Relaxed structures: In0.75Ga0.25As0.4375P0.5625/In0.5625Al0.4375P on InP(001)

Each layer is strained to the substrate's lattice, and an alloy is one quasirandom cell.

A superlattice of the two layers (Al11As11Ga6In31P37), relaxed in r2SCAN:
96
Lattice="8.3226 0 0 0 8.3226 0 0 0 33.9544" pbc="T T T"
In 4.207 4.209 0.748
In 8.273 4.221 0.74
In 8.305 8.264 0.69
In 4.175 8.282 0.774
As 2.078 4.235 2.267
P 6.241 4.273 2.267
As 2.048 8.245 2.309
As 6.273 8.223 2.328
In 6.269 2.158 3.7
Ga 2.103 6.217 3.702
Ga 6.218 6.17 3.681
In 2.042 2.1 3.796
P 4.171 6.216 4.958
P 4.193 2.089 5.149
As 8.311 6.131 5.068
P 8.277 2.198 5.271
In 4.177 4.207 6.545
In 4.23 8.261 6.495
Ga 8.298 4.176 6.608
In 8.253 8.308 6.565
P 1.992 4.169 7.905
As 2.103 0.003 7.997
P 6.32 4.263 7.993
P 6.218 8.216 8.084
In 6.227 2.1 9.424
Ga 6.222 6.217 9.394
In 2.099 2.157 9.47
In 2.102 6.176 9.453
P 4.284 6.196 10.793
P 4.179 2.116 10.933
As 8.207 6.231 10.857
As 8.309 2.09 11.015
In 4.192 8.274 12.294
In 4.238 4.204 12.393
In 8.252 4.223 12.517
In 8.306 8.259 12.496
As 2.122 4.261 13.945
P 6.203 4.243 14.008
As 2.157 8.214 13.958
As 6.173 8.237 14
In 2.124 2.086 15.423
In 6.201 2.123 15.441
Ga 2.18 6.225 15.403
Ga 6.154 6.188 15.364
As 8.31 6.249 16.626
P 0.006 2.061 16.831
P 4.187 6.142 16.77
P 4.158 2.173 16.963
Al 4.176 4.203 18.214
In 8.309 4.179 18.215
In 4.186 8.269 18.254
In 8.297 8.292 18.27
P 2.183 4.277 19.539
P 6.141 4.177 19.612
P 2.084 8.217 19.704
P 6.236 8.317 19.79
Al 6.22 2.139 20.945
Al 2.097 6.192 20.949
Al 6.227 6.192 20.946
In 2.104 2.138 20.966
P 4.166 6.138 22.206
P 8.318 6.125 22.179
P 4.284 2.182 22.325
P 8.204 2.192 22.284
Al 4.196 4.197 23.605
Al 8.287 4.193 23.594
In 4.2 8.285 23.616
In 8.279 8.287 23.61
P 2.08 4.165 24.795
P 6.243 4.282 24.917
P 2.086 0.006 25.011
P 6.23 8.218 25.135
In 6.225 2.149 26.384
In 2.101 2.151 26.378
In 2.1 6.182 26.375
Al 6.228 6.188 26.382
P 8.213 6.212 27.695
P 0.003 2.103 27.81
P 4.277 6.114 27.78
P 4.163 2.204 27.892
Al 4.198 4.192 29.221
In 8.282 4.194 29.24
In 4.198 8.29 29.179
In 8.283 8.284 29.185
P 2.187 4.277 30.533
P 2.082 8.217 30.598
P 6.237 0.008 30.717
P 6.131 4.159 30.664
In 2.098 2.104 31.917
Al 2.104 6.229 31.898
Al 6.216 6.237 31.913
Al 6.22 2.092 31.951
P 8.322 6.22 33.102
P 4.159 6.254 33.171
P 4.261 2.076 33.304
P 8.22 2.101 33.259
